Relaxed crystal structures

Fe2Co3NiGe2 (Pn-3m), relaxed in r2SCAN:
{"group": "Pn-3m", "origin": 2, "cell": {"a": 5.714}, "sites": [["Ni", "2a", 0.25, 0.25, 0.25], ["Co", "6d", 0.25, 0.75, 0.75], ["Fe", "4b", 0, 0, 0], ["Ge", "4c", 0.5, 0.5, 0.5]]}

Mn3Co7Ni2Ge4 (R-3m), relaxed in r2SCAN:
{"group": "R-3m", "cell": {"a": 8.065, "c": 9.921}, "sites": [["Co", "3a", 0, 0, 0], ["Mn", "9e", 0.5, 0, 0], ["Ge", "3b", 0, 0, 0.5], ["Ge", "9d", 0.5, 0, 0.5], ["Ni", "6c", 0, 0, 0.2518], ["Co", "18h", 0.1695, 0.8305, 0.5841]]}
